Relaxed point defects in Sr3Sc2Zn2As2O5 (I4/mmm)

Each is one defect in a periodic cell, named by the atoms that it adds and removes. Nearby atoms may have rearranged, and its site needn't be the most stable one. Unless it was free, the lattice is the bulk crystal's, which may come from another functional.

Sc in place of one As atom (As17O45Sc19Sr27Zn18, charge -2), loosely relaxed in r2SCAN:
126
Lattice="12.3471 0 0 0 12.3471 0 6.1735 6.1735 13.6339" pbc="T T T"
O 11.789 12.033 0
O 12.334 8.546 0.069
O 8.495 12.336 0.063
O 2.125 12.293 1.623
O 12.354 2.126 1.729
Sc 12.435 12.407 1.837
Sc 8.222 4.172 1.94
Sc 12.375 4.229 1.9
Sc 4.184 8.221 1.947
Sc 8.159 8.157 1.925
Sc 4.235 12.368 1.891
Sc 4.143 4.134 1.968
Sc 12.37 8.347 2.048
O 10.314 4.249 2.141
O 10.264 8.235 2.136
O 8.239 10.268 2.133
Sc 8.334 12.37 2.054
O 4.119 2.056 2.193
O 8.356 2.092 2.16
O 2.068 4.163 2.196
O 4.108 6.188 2.233
O 2.099 8.354 2.156
O 4.242 10.315 2.153
O 6.187 4.086 2.263
O 12.393 6.311 2.291
O 6.304 12.398 2.307
O 8.228 6.179 2.373
O 6.183 8.231 2.381
O 12.354 10.444 2.853
O 10.452 12.362 2.884
Sr 2.077 2.111 3.681
Sr 10.284 2.291 3.733
Sr 2.068 6.221 3.745
Sr 2.284 10.281 3.736
Sr 6.212 2.066 3.759
Sr 6.164 6.158 3.786
Sr 10.313 6.206 3.76
Sr 9.985 9.99 3.814
Sr 6.202 10.313 3.767
Sc 11.879 11.882 4.48
As 4.104 4.107 5.314
As 12.333 4.178 5.29
As 4.161 12.337 5.287
As 8.245 4.095 5.369
As 4.098 8.245 5.364
As 8.196 8.196 5.444
As 12.323 8.286 5.387
As 8.266 12.324 5.39
Zn 14.039 12.31 6.241
Zn 12.268 14.039 6.291
Zn 14.325 4.026 6.835
Zn 6.152 4.076 6.835
Zn 4.075 6.153 6.833
Zn 12.352 6.205 6.795
Zn 12.343 10.499 6.808
Zn 10.487 12.269 6.799
Zn 6.189 12.351 6.796
Zn 4.027 14.327 6.836
Zn 10.363 4.013 6.905
Zn 8.248 6.124 6.892
Zn 6.124 8.249 6.892
Zn 14.372 8.264 6.91
Zn 4.012 10.368 6.906
Zn 8.266 14.363 6.912
Zn 10.311 8.26 6.962
Zn 8.252 10.312 6.964
As 14.395 6.133 8.335
As 14.346 14.345 8.26
As 6.132 14.398 8.34
As 10.283 6.134 8.399
As 6.172 6.172 8.37
As 6.134 10.288 8.402
As 10.205 10.207 8.543
As 14.422 10.202 8.476
As 10.213 14.409 8.466
Sr 12.348 12.335 9.723
Sr 12.369 16.438 9.844
Sr 16.428 16.429 9.841
Sr 12.375 8.219 9.878
Sr 16.463 8.232 9.914
Sr 8.213 12.375 9.891
Sr 16.446 12.371 9.861
Sr 8.224 16.462 9.925
Sr 8.187 8.19 10.003
O 16.434 6.164 11.227
O 12.406 6.168 11.311
O 14.369 12.337 11.296
O 6.173 12.41 11.347
O 12.341 14.369 11.295
O 6.145 16.452 11.259
O 12.341 10.276 11.435
O 10.278 8.208 11.49
O 8.213 10.281 11.494
O 16.469 10.311 11.513
O 10.272 12.339 11.468
O 16.438 14.399 11.533
O 14.393 16.435 11.536
O 10.306 16.468 11.502
O 14.415 8.229 11.586
Sc 10.284 10.276 11.591
Sc 14.409 10.304 11.606
O 8.231 14.43 11.577
Sc 10.313 14.4 11.593
Sc 14.366 14.358 11.601
Sc 6.095 6.101 11.724
O 8.221 6.144 11.703
Sc 10.364 6.166 11.666
Sc 14.436 6.161 11.693
O 6.141 8.224 11.667
Sc 6.167 10.355 11.674
Sc 6.164 14.448 11.714
Sr 12.323 12.302 13.368
Sr 16.475 8.214 13.536
Sr 16.307 16.317 13.525
O 10.765 6.199 13.602
Sr 8.314 8.264 13.597
Sr 12.356 8.313 13.551
O 10.324 10.298 13.618
O 14.329 10.498 13.61
O 6.212 10.738 13.61
Sr 8.318 12.309 13.562
Sr 16.451 12.31 13.616
O 14.221 14.24 13.598
O 10.466 14.414 13.608
Sr 8.395 16.386 13.559
Sr 12.35 16.434 13.597

Sc in place of one As atom (As17O45Sc19Sr27Zn18, charge -4), relaxed in r2SCAN:
126
Lattice="12.3471 0 0 0 12.3471 0 6.1735 6.1735 13.6339" pbc="T T T"
O 4.139 4.183 0.003
O 4.28 8.054 0.001
Sr 1.995 2.074 0.065
Sr 10.429 2.095 0.077
Sr 2.076 10.301 0.078
O 12.275 10.221 1.61
O 10.208 12.309 1.754
Sc 12.333 8.136 1.857
Sc 8.156 8.152 1.933
Sc 4.184 12.38 1.949
Sc 8.138 12.352 1.87
Sc 4.119 4.126 2.007
Sc 8.173 4.143 1.955
O 10.284 4.147 2.012
Sc 12.387 4.169 1.974
Sc 4.147 8.181 1.964
O 2.088 12.29 2.03
Sc 12.326 12.316 1.961
O 8.224 2.063 2.112
O 10.255 8.138 2.136
O 2.049 8.274 2.089
O 4.172 10.282 2.061
O 8.14 10.252 2.094
O 12.322 2.09 2.162
O 4.101 2.062 2.255
O 2.068 4.107 2.3
O 4.075 6.166 2.348
O 6.153 4.091 2.353
O 8.215 6.151 2.381
O 12.367 6.165 2.45
O 6.158 8.197 2.369
O 6.172 12.357 2.46
Sr 10.191 10.208 3.354
Sr 2.013 2.007 3.714
Sr 10.296 2.094 3.655
Sr 2.129 10.305 3.676
Sr 6.186 2.052 3.805
Sr 2.048 6.192 3.81
Sr 6.153 6.151 3.805
Sr 10.285 6.187 3.773
Sr 6.19 10.279 3.769
As 4.086 4.085 5.345
As 8.253 8.248 5.341
As 12.347 8.563 5.329
As 8.56 12.341 5.333
As 8.262 4.09 5.353
As 12.293 4.194 5.361
As 4.1 8.259 5.352
Sc 11.651 11.635 5.42
As 4.187 12.307 5.358
Zn 14.106 12.402 6.317
Zn 12.374 14.1 6.26
Zn 12.308 6.317 6.742
Zn 6.315 12.31 6.739
Zn 6.16 4.09 6.826
Zn 4.093 6.155 6.827
Zn 8.281 6.174 6.836
Zn 6.186 8.274 6.838
Zn 10.344 8.377 6.836
Zn 8.383 10.338 6.837
Zn 14.326 4.029 6.856
Zn 10.337 4.077 6.943
Zn 14.43 8.276 6.9
Zn 4.085 10.342 6.927
Zn 4.038 14.337 6.87
Zn 8.271 14.426 6.903
Zn 12.84 10.458 7.279
Zn 10.458 12.841 7.27
As 6.174 6.163 8.35
As 10.292 6.216 8.338
As 14.399 6.158 8.311
As 6.219 10.298 8.327
As 6.163 14.402 8.322
As 14.38 14.38 8.33
As 10.347 10.34 8.375
As 14.687 10.082 8.692
As 10.067 14.674 8.701
Sr 8.252 12.343 9.848
Sr 12.383 12.38 9.761
Sr 16.455 12.378 9.817
Sr 12.371 16.442 9.821
Sr 8.282 8.271 9.871
Sr 12.35 8.257 9.851
Sr 16.443 16.439 9.91
Sr 16.499 8.141 9.991
Sr 8.147 16.508 10.042
O 12.334 6.156 11.167
O 6.17 12.322 11.185
O 6.211 8.27 11.317
O 14.432 12.342 11.339
O 10.336 8.256 11.413
O 8.261 10.32 11.381
O 12.353 10.329 11.386
O 10.302 12.358 11.398
O 12.348 14.404 11.362
O 16.459 14.417 11.43
O 14.414 16.451 11.448
O 8.267 6.214 11.457
O 16.442 6.15 11.558
O 14.357 8.214 11.604
Sc 6.209 10.319 11.64
Sc 10.303 10.303 11.619
Sc 14.415 10.284 11.636
Sc 10.287 14.415 11.635
Sc 14.391 14.386 11.623
O 10.278 16.485 11.647
Sc 6.214 6.234 11.679
Sc 10.339 6.208 11.655
Sc 14.319 6.166 11.665
O 16.488 10.266 11.711
Sc 6.155 14.311 11.701
O 8.207 14.389 11.653
O 6.161 16.455 11.663
Sr 12.319 12.331 13.364
Sr 12.374 8.294 13.543
Sr 8.314 12.352 13.539
Sr 16.551 16.621 13.486
O 10.589 6.31 13.623
O 6.242 6.519 13.582
O 6.416 10.34 13.627
O 14.181 10.482 13.63
Sr 16.334 12.288 13.588
O 18.439 13.818 13.602
O 14.256 14.165 13.604
Sr 12.255 16.443 13.585
O 13.91 18.456 13.59

Sc in place of one As atom (As17O45Sc19Sr27Zn18, charge +3, atomic moments summing to 0.5 μB), loosely relaxed in r2SCAN:
126
Lattice="12.3471 0 0 0 12.3471 0 6.1735 6.1735 13.6339" pbc="T T T"
Sr 6.295 1.934 0.001
O 8.3 12.347 0.003
O 0.066 3.463 0.114
O 0.09 8.801 0.096
O 2.098 12.386 1.48
Sc 12.504 12.415 1.738
Sc 4.149 4.133 1.929
Sc 8.196 4.187 1.89
O 12.431 6.126 1.861
Sc 12.398 8.124 1.93
Sc 4.121 8.232 1.932
Sc 8.225 8.184 1.901
Sc 4.202 12.331 1.874
Sc 12.388 4.085 1.97
Sc 8.309 12.345 2.028
O 4.168 2.046 2.142
O 8.241 2.1 2.081
O 6.177 8.232 2.145
O 8.282 10.264 2.109
O 10.323 4.126 2.173
O 6.178 4.151 2.217
O 4.067 6.184 2.213
O 10.362 8.246 2.194
O 4.126 10.301 2.227
O 2.061 4.035 2.276
O 8.267 6.186 2.324
O 2.032 8.3 2.329
O 6.263 12.343 2.28
O 10.269 12.387 2.937
O 12.398 1.625 3.067
O 12.477 11 3.234
Sr 6.183 2.078 3.701
Sr 2.102 6.155 3.732
Sr 6.164 6.189 3.722
Sr 10.271 6.173 3.724
Sr 6.194 10.273 3.703
Sr 2.275 2.174 3.835
Sr 10.016 2.367 3.777
Sr 10.085 10.039 3.809
Sr 2.26 10.163 3.887
Sc 11.801 12.45 4.362
As 4.142 4.139 5.348
As 12.327 4.124 5.301
As 4.151 8.207 5.345
As 12.317 8.238 5.31
As 8.222 12.347 5.343
As 4.059 12.359 5.291
As 8.172 4.156 5.36
As 8.189 8.22 5.353
Zn 14.18 12.42 6.672
Zn 10.272 4.12 6.835
Zn 14.393 4.136 6.831
Zn 14.377 8.232 6.817
Zn 4.103 10.32 6.83
Zn 12.209 10.417 6.752
Zn 12.402 14.332 6.752
Zn 4.123 14.387 6.839
Zn 8.205 14.405 6.848
Zn 6.154 4.129 6.881
Zn 4.114 6.181 6.86
Zn 8.206 6.185 6.869
Zn 12.331 6.176 6.85
Zn 6.159 8.218 6.876
Zn 10.268 8.195 6.859
Zn 8.179 10.28 6.877
Zn 10.284 12.23 6.869
Zn 6.164 12.343 6.855
As 14.335 10.34 8.227
As 14.391 6.186 8.335
As 10.323 14.352 8.271
As 14.414 14.415 8.324
As 10.266 6.147 8.372
As 6.178 6.174 8.379
As 10.225 10.229 8.396
As 6.126 10.305 8.37
As 6.168 14.379 8.365
Sr 16.456 8.247 9.847
Sr 12.332 12.347 9.834
Sr 16.474 16.446 9.847
Sr 8.198 8.194 9.942
Sr 12.353 8.237 9.876
Sr 8.181 12.33 9.946
Sr 16.513 12.339 9.926
Sr 12.352 16.436 9.872
Sr 8.2 16.47 9.901
O 16.417 6.173 11.222
O 12.393 6.163 11.262
O 6.12 8.195 11.296
O 12.342 10.328 11.339
O 14.43 12.343 11.251
O 6.141 16.484 11.311
O 10.248 12.344 11.394
O 8.216 14.416 11.382
O 12.342 14.364 11.412
O 10.273 16.451 11.374
O 10.296 8.219 11.456
O 14.401 8.255 11.494
O 8.215 10.255 11.457
O 16.474 10.298 11.522
O 16.492 14.384 11.495
O 14.412 16.432 11.495
Sc 10.366 6.156 11.622
Sc 14.415 6.164 11.605
Sc 10.314 10.285 11.596
Sc 14.375 10.324 11.597
Sc 10.294 14.399 11.6
Sc 14.398 14.363 11.588
Sc 6.1 6.167 11.675
O 8.227 6.167 11.677
Sc 6.188 10.194 11.806
O 6.201 12.329 11.837
Sc 6.199 14.463 11.779
Sr 16.323 8.251 13.388
Sr 16.343 16.394 13.392
Sr 8.521 8.279 13.498
Sr 8.405 12.322 13.509
Sr 16.345 12.323 13.493
Sr 12.332 12.36 13.507
Sr 8.471 16.45 13.476
O 10.251 10.372 13.594
O 14.339 10.528 13.573
O 14.409 14.213 13.578
O 10.185 14.376 13.594
Sr 12.486 16.504 13.611
O 10.741 18.453 13.574
O 17.857 18.486 13.617

Sc in place of one As atom (As17O45Sc19Sr27Zn18, charge +1, atomic moments summing to 0.6 μB), relaxed in r2SCAN:
126
Lattice="12.3471 0 0 0 12.3471 0 6.1735 6.1735 13.6339" pbc="T T T"
O 8.473 0.07 0.038
Sr 10.333 6.083 0.019
O 11.768 12.192 0.026
O 0.048 8.766 0.106
O 2.096 12.303 1.782
Sc 4.159 4.129 1.942
Sc 8.252 4.156 1.931
Sc 4.186 8.223 1.941
Sc 8.192 8.17 1.9
Sc 4.22 12.352 1.915
Sc 12.394 12.379 1.85
Sc 12.36 4.123 1.954
Sc 12.392 8.328 2.032
Sc 8.315 12.378 2.025
O 12.413 6.273 2.064
O 10.302 8.246 2.14
O 8.294 10.291 2.112
O 12.375 2.038 2.229
O 4.143 2.055 2.161
O 8.37 2.082 2.204
O 2.075 4.145 2.153
O 6.209 4.096 2.177
O 10.319 4.229 2.235
O 4.131 6.184 2.176
O 2.105 8.346 2.223
O 4.241 10.309 2.178
O 6.308 12.396 2.238
O 8.252 6.18 2.305
O 6.203 8.237 2.324
O 12.406 10.527 3.007
O 10.549 12.358 3.041
Sr 2.128 2.097 3.666
Sr 6.227 2.082 3.717
Sr 2.083 6.202 3.682
Sr 6.188 6.164 3.738
Sr 10.304 6.2 3.734
Sr 6.225 10.297 3.73
Sr 10.243 2.297 3.786
Sr 10.005 9.986 3.816
Sr 2.344 10.252 3.761
Sc 11.941 11.908 4.545
As 4.195 12.375 5.24
As 4.12 4.118 5.288
As 8.224 4.118 5.349
As 12.36 4.098 5.301
As 4.133 8.222 5.327
As 12.291 8.207 5.339
As 8.189 8.191 5.417
As 8.282 12.311 5.366
Zn 14.244 12.484 6.457
Zn 12.352 14.148 6.587
Zn 6.155 4.101 6.829
Zn 14.386 4.099 6.819
Zn 4.09 6.161 6.816
Zn 12.339 6.158 6.83
Zn 14.369 8.26 6.793
Zn 12.028 10.314 6.845
Zn 4.079 10.354 6.795
Zn 6.209 12.356 6.817
Zn 4.093 14.38 6.807
Zn 10.319 4.071 6.855
Zn 8.214 6.127 6.886
Zn 6.131 8.225 6.884
Zn 10.247 8.182 6.945
Zn 8.175 10.278 6.935
Zn 10.368 12.213 6.875
Zn 8.235 14.378 6.858
As 14.263 10.408 8.122
As 14.387 6.191 8.319
As 6.148 14.394 8.34
As 10.282 14.365 8.329
As 14.392 14.41 8.282
As 10.271 6.121 8.402
As 6.157 6.163 8.36
As 6.091 10.308 8.382
As 10.13 10.186 8.546
Sr 16.433 8.232 9.841
Sr 12.323 12.341 9.803
Sr 12.361 8.23 9.886
Sr 16.465 12.394 9.907
Sr 16.44 16.447 9.85
Sr 8.202 16.454 9.919
Sr 12.365 16.456 9.868
Sr 8.156 8.172 9.99
Sr 8.177 12.383 9.954
O 16.423 6.173 11.227
O 16.447 10.309 11.329
O 14.369 12.347 11.273
O 12.336 14.379 11.294
O 6.132 16.477 11.268
O 12.387 6.195 11.36
O 14.417 8.258 11.438
O 12.342 10.294 11.437
O 10.295 16.464 11.415
O 6.101 8.205 11.484
O 10.267 8.209 11.487
O 8.191 10.28 11.51
O 10.26 12.343 11.459
O 8.225 14.447 11.491
O 16.452 14.422 11.54
O 14.387 16.453 11.517
Sc 10.334 6.155 11.637
Sc 10.278 10.278 11.593
Sc 14.404 10.327 11.612
O 6.179 12.398 11.628
Sc 10.306 14.401 11.612
Sc 14.37 14.367 11.609
Sc 6.08 6.128 11.709
O 8.201 6.162 11.699
Sc 14.428 6.181 11.665
Sc 6.135 10.285 11.659
Sc 6.173 14.488 11.784
Sr 12.308 8.231 13.537
Sr 16.415 8.284 13.451
Sr 12.313 12.328 13.465
Sr 16.302 16.363 13.475
O 10.612 6.164 13.6
Sr 8.424 8.236 13.573
O 10.285 10.278 13.602
O 18.397 10.283 13.632
O 14.508 10.425 13.594
Sr 8.248 12.165 13.583
O 14.214 14.268 13.587
O 10.454 14.483 13.604
Sr 8.446 16.412 13.56
Sr 12.353 16.423 13.582

Sc in place of one As atom (As17O45Sc19Sr27Zn18, charge -1, atomic moments summing to 0.6 μB), relaxed in r2SCAN:
126
Lattice="12.3471 0 0 0 12.3471 0 6.1735 6.1735 13.6339" pbc="T T T"
O 11.817 12.06 0.008
O 12.361 8.644 0.073
O 8.527 12.337 0.054
O 2.097 12.316 1.806
O 12.338 2.099 1.912
Sc 8.225 4.169 1.933
Sc 12.376 4.212 1.926
Sc 4.182 8.223 1.944
Sc 8.161 8.156 1.91
Sc 4.225 12.367 1.924
Sc 12.379 12.378 1.852
Sc 4.142 4.127 1.97
Sc 12.378 8.352 2.035
Sc 8.34 12.371 2.038
O 10.314 4.263 2.136
O 10.271 8.249 2.125
O 8.246 10.27 2.126
O 4.128 2.057 2.211
O 8.371 2.091 2.153
O 6.191 4.094 2.233
O 2.07 4.152 2.21
O 4.11 6.187 2.2
O 12.407 6.316 2.233
O 2.1 8.371 2.173
O 4.254 10.314 2.157
O 6.313 12.402 2.263
O 8.227 6.181 2.355
O 6.185 8.23 2.365
O 12.357 10.474 2.901
O 10.468 12.356 2.912
Sr 2.068 2.085 3.655
Sr 6.227 2.069 3.739
Sr 10.289 2.305 3.726
Sr 2.072 6.228 3.725
Sr 10.312 6.223 3.737
Sr 2.3 10.284 3.742
Sr 6.168 6.161 3.772
Sr 9.981 9.984 3.781
Sr 6.221 10.307 3.754
Sc 11.868 11.873 4.554
As 4.108 4.109 5.3
As 12.334 4.23 5.277
As 4.22 12.336 5.274
As 8.248 4.096 5.359
As 4.101 8.245 5.363
As 8.198 8.199 5.438
As 12.306 8.352 5.384
As 8.342 12.309 5.385
Zn 14.085 12.318 6.257
Zn 12.289 14.095 6.27
Zn 14.329 4.038 6.81
Zn 6.154 4.075 6.822
Zn 4.074 6.152 6.823
Zn 12.34 6.245 6.793
Zn 6.239 12.343 6.796
Zn 4.037 14.328 6.81
Zn 10.367 4.03 6.889
Zn 8.244 6.123 6.884
Zn 6.126 8.244 6.889
Zn 14.371 8.266 6.891
Zn 4.032 10.375 6.89
Zn 12.354 10.513 6.91
Zn 10.502 12.345 6.91
Zn 8.262 14.37 6.895
Zn 10.299 8.257 6.962
Zn 8.256 10.304 6.964
As 14.313 14.312 8.187
As 14.384 6.133 8.327
As 6.13 14.386 8.329
As 10.283 6.134 8.399
As 6.168 6.165 8.358
As 14.414 10.221 8.448
As 6.135 10.29 8.4
As 10.217 14.407 8.448
As 10.203 10.207 8.554
Sr 12.343 12.338 9.762
Sr 16.423 16.421 9.828
Sr 12.37 8.207 9.887
Sr 16.454 8.22 9.897
Sr 8.2 12.378 9.908
Sr 16.456 12.375 9.872
Sr 12.368 16.443 9.853
Sr 8.212 16.45 9.915
Sr 8.181 8.184 9.993
O 16.435 6.155 11.224
O 6.133 16.453 11.244
O 14.374 12.337 11.289
O 12.337 14.367 11.285
O 12.398 6.175 11.377
O 6.174 12.404 11.426
O 10.273 8.202 11.488
O 8.21 10.281 11.485
O 12.338 10.27 11.453
O 16.465 10.31 11.497
O 10.266 12.335 11.49
O 16.437 14.403 11.52
O 14.395 16.432 11.497
O 10.304 16.464 11.469
O 6.131 8.212 11.624
O 14.421 8.227 11.573
Sc 10.278 10.267 11.589
Sc 14.402 10.301 11.602
O 8.227 14.438 11.56
Sc 10.309 14.398 11.6
Sc 14.359 14.355 11.607
Sc 6.094 6.101 11.709
O 8.209 6.14 11.69
Sc 10.339 6.156 11.66
Sc 14.439 6.155 11.69
Sc 6.166 10.326 11.665
Sc 6.164 14.456 11.731
Sr 12.314 12.292 13.409
Sr 16.449 8.24 13.512
Sr 12.326 8.268 13.533
Sr 16.312 16.32 13.496
O 10.645 6.202 13.615
Sr 8.343 8.25 13.588
O 10.28 10.267 13.618
O 14.374 10.505 13.602
O 6.213 10.599 13.619
Sr 8.309 12.238 13.552
Sr 16.443 12.241 13.599
O 14.204 14.248 13.59
O 10.464 14.453 13.607
Sr 8.398 16.372 13.562
Sr 12.32 16.435 13.608

Sc in place of one As atom (As17O45Sc19Sr27Zn18, charge -3, atomic moments summing to 0.6 μB), loosely relaxed in r2SCAN:
126
Lattice="12.3471 0 0 0 12.3471 0 6.1735 6.1735 13.6339" pbc="T T T"
O 4.133 4.18 0.004
O 4.272 8.06 0.002
Sr 2.011 2.078 0.067
Sr 10.436 2.098 0.078
Sr 2.077 10.303 0.075
O 12.278 10.218 1.616
O 10.213 12.307 1.776
Sc 8.153 8.149 1.93
Sc 12.336 8.133 1.853
Sc 8.142 12.353 1.876
Sc 4.118 4.123 2.005
Sc 8.177 4.14 1.955
O 10.285 4.145 2.025
Sc 12.386 4.165 1.979
Sc 4.144 8.184 1.964
O 2.09 12.291 2.036
Sc 12.332 12.318 1.955
Sc 4.182 12.376 1.953
O 8.223 2.062 2.128
O 10.254 8.129 2.124
O 2.048 8.265 2.095
O 8.138 10.249 2.087
O 4.17 10.281 2.064
O 4.102 2.06 2.249
O 12.322 2.085 2.189
O 2.067 4.107 2.297
O 6.153 4.091 2.338
O 4.076 6.164 2.334
O 8.212 6.148 2.377
O 12.366 6.162 2.448
O 6.156 8.194 2.362
O 6.173 12.355 2.454
Sr 10.194 10.191 3.334
Sr 2.023 2.014 3.704
Sr 10.291 2.108 3.658
Sr 2.122 10.301 3.664
Sr 6.185 2.056 3.789
Sr 6.151 6.147 3.793
Sr 2.054 6.192 3.795
Sr 10.279 6.179 3.758
Sr 6.184 10.274 3.754
As 4.087 4.085 5.337
As 8.256 4.091 5.349
As 8.25 8.243 5.32
As 4.094 8.252 5.343
As 12.341 8.566 5.322
As 4.184 12.307 5.345
As 8.534 12.347 5.322
As 12.296 4.206 5.362
Sc 11.646 11.68 5.381
Zn 14.098 12.406 6.311
Zn 12.394 14.132 6.341
Zn 6.154 4.091 6.826
Zn 4.094 6.151 6.825
Zn 8.267 6.173 6.831
Zn 12.311 6.316 6.771
Zn 6.181 8.261 6.824
Zn 10.332 8.376 6.819
Zn 8.391 10.33 6.807
Zn 6.299 12.314 6.755
Zn 14.335 4.036 6.858
Zn 10.326 4.094 6.933
Zn 14.43 8.263 6.902
Zn 4.101 10.335 6.909
Zn 4.039 14.339 6.862
Zn 8.257 14.433 6.905
Zn 12.829 10.457 7.258
Zn 10.446 12.837 7.266
As 10.283 6.242 8.335
As 14.397 6.153 8.319
As 6.256 10.29 8.31
As 6.154 14.397 8.324
As 14.379 14.378 8.323
As 6.172 6.161 8.35
As 10.372 10.355 8.378
As 14.684 10.085 8.665
As 10.067 14.674 8.688
Sr 12.389 12.382 9.795
Sr 16.457 12.371 9.832
Sr 12.369 16.445 9.84
Sr 8.28 8.269 9.889
Sr 12.361 8.257 9.873
Sr 8.253 12.354 9.871
Sr 16.444 16.439 9.923
Sr 16.493 8.144 10.006
Sr 8.148 16.502 10.053
O 12.336 6.157 11.176
O 6.171 12.319 11.19
O 6.209 8.269 11.316
O 14.431 12.341 11.328
O 10.336 8.256 11.416
O 8.262 10.319 11.38
O 12.355 10.328 11.391
O 10.306 12.359 11.4
O 12.348 14.405 11.356
O 16.459 14.414 11.432
O 8.266 6.213 11.455
O 14.415 16.45 11.453
O 16.443 6.15 11.563
O 14.36 8.215 11.589
Sc 6.211 10.317 11.647
Sc 10.304 10.304 11.626
Sc 14.416 10.286 11.644
O 8.208 14.387 11.636
Sc 10.289 14.415 11.643
Sc 14.39 14.385 11.632
O 10.279 16.484 11.63
Sc 6.214 6.234 11.681
Sc 10.339 6.207 11.659
Sc 14.323 6.167 11.672
O 16.489 10.266 11.684
Sc 6.156 14.309 11.704
O 6.16 16.454 11.662
Sr 12.316 12.327 13.398
Sr 16.554 16.619 13.488
O 10.583 6.3 13.625
O 6.246 6.521 13.585
Sr 12.372 8.291 13.555
O 6.404 10.32 13.632
O 14.195 10.479 13.631
Sr 16.332 12.3 13.595
Sr 8.317 12.353 13.554
O 18.449 13.818 13.601
O 14.255 14.146 13.605
Sr 12.259 16.456 13.597
O 13.917 18.468 13.595

Sc in place of one Sr atom (As18O45Sc19Sr26Zn18, charge +1), loosely relaxed in r2SCAN:
126
Lattice="12.3471 0 0 0 12.3471 0 6.1735 6.1735 13.6339" pbc="T T T"
O 0 0.001 0.002
Sr 2.02 2.026 0.013
Sr 10.32 2.022 0.013
O 12.349 4.208 0.014
O 12.348 8.139 0.015
Sr 2.02 10.32 0.017
Sr 10.319 10.323 0.014
O 4.211 12.346 0.014
O 8.141 12.345 0.015
Sr 6.171 1.985 0.118
Sr 1.981 6.173 0.119
Sr 10.361 6.171 0.119
Sr 6.17 10.364 0.12
Sr 6.173 6.173 0.311
Sc 4.129 4.129 1.983
Sc 8.217 4.129 1.983
Sc 12.346 4.12 1.997
Sc 4.129 8.217 1.984
Sc 8.217 8.217 1.983
Sc 12.346 8.227 1.998
Sc 4.12 12.347 1.997
Sc 8.226 12.347 1.998
Sc 12.347 12.348 1.993
O 4.13 2.066 2.181
O 8.219 2.066 2.182
O 12.348 2.062 2.177
O 2.066 4.13 2.182
O 10.28 4.129 2.184
O 12.349 6.174 2.238
O 2.066 8.219 2.184
O 10.281 8.22 2.183
O 4.13 10.281 2.185
O 8.22 10.281 2.185
O 12.349 10.287 2.176
O 2.061 12.347 2.176
O 6.173 12.348 2.239
O 10.286 12.347 2.175
O 6.173 4.13 2.3
O 4.131 6.173 2.299
O 8.216 6.174 2.302
O 6.173 8.215 2.302
Sr 2.067 2.069 3.713
Sr 10.28 2.067 3.713
Sr 2.067 10.281 3.717
Sr 10.281 10.283 3.715
Sr 6.173 2.066 3.757
Sr 2.066 6.174 3.757
Sr 6.171 6.172 3.826
Sr 10.282 6.175 3.754
Sr 6.173 10.282 3.757
As 4.11 4.11 5.314
As 8.233 4.111 5.321
As 12.348 4.115 5.289
As 4.11 8.234 5.322
As 8.234 8.235 5.319
As 12.346 8.232 5.288
As 4.114 12.346 5.291
As 8.231 12.346 5.289
As 12.345 12.345 5.257
Zn 6.17 4.108 6.848
Zn 10.295 4.096 6.832
Zn 14.397 4.099 6.831
Zn 4.109 6.171 6.848
Zn 8.238 6.171 6.847
Zn 12.35 6.174 6.817
Zn 6.17 8.238 6.848
Zn 10.295 8.251 6.829
Zn 14.397 8.251 6.831
Zn 4.097 10.295 6.833
Zn 8.251 10.296 6.829
Zn 12.351 10.309 6.812
Zn 6.172 12.349 6.817
Zn 10.309 12.349 6.81
Zn 14.384 12.348 6.815
Zn 4.099 14.397 6.83
Zn 8.251 14.397 6.83
Zn 12.349 14.384 6.813
As 10.283 6.175 8.347
As 14.412 6.175 8.349
As 6.176 10.284 8.348
As 10.307 10.306 8.335
As 14.391 10.306 8.336
As 6.174 14.412 8.349
As 10.308 14.39 8.336
As 14.392 14.391 8.333
As 6.174 6.174 8.365
Sr 8.245 8.246 9.939
Sr 12.347 8.248 9.884
Sr 16.449 8.246 9.933
Sr 8.248 12.346 9.883
Sr 16.445 12.347 9.88
Sr 8.245 16.448 9.935
Sr 12.348 16.446 9.881
Sr 16.449 16.448 9.934
Sc 12.346 12.346 10.316
O 12.348 10.453 11.173
O 10.453 12.348 11.174
O 14.24 12.348 11.17
O 12.348 14.24 11.171
O 12.348 6.173 11.333
O 6.172 12.348 11.333
O 8.25 6.172 11.457
O 16.444 6.174 11.457
O 6.171 8.25 11.457
O 10.332 8.261 11.454
O 14.364 8.262 11.454
O 8.262 10.332 11.454
O 16.433 10.332 11.453
O 8.262 14.363 11.452
O 16.434 14.362 11.452
O 6.173 16.444 11.457
O 10.332 16.433 11.451
O 14.362 16.433 11.452
Sc 6.174 6.174 11.646
Sc 10.327 6.174 11.67
Sc 14.368 6.174 11.671
Sc 6.174 10.327 11.67
Sc 10.307 10.307 11.664
Sc 14.388 10.308 11.662
Sc 6.174 14.368 11.671
Sc 10.307 14.388 11.663
Sc 14.388 14.388 11.661
O 10.432 10.431 13.631
O 14.264 10.435 13.63
O 10.433 14.265 13.63
O 14.264 14.263 13.629
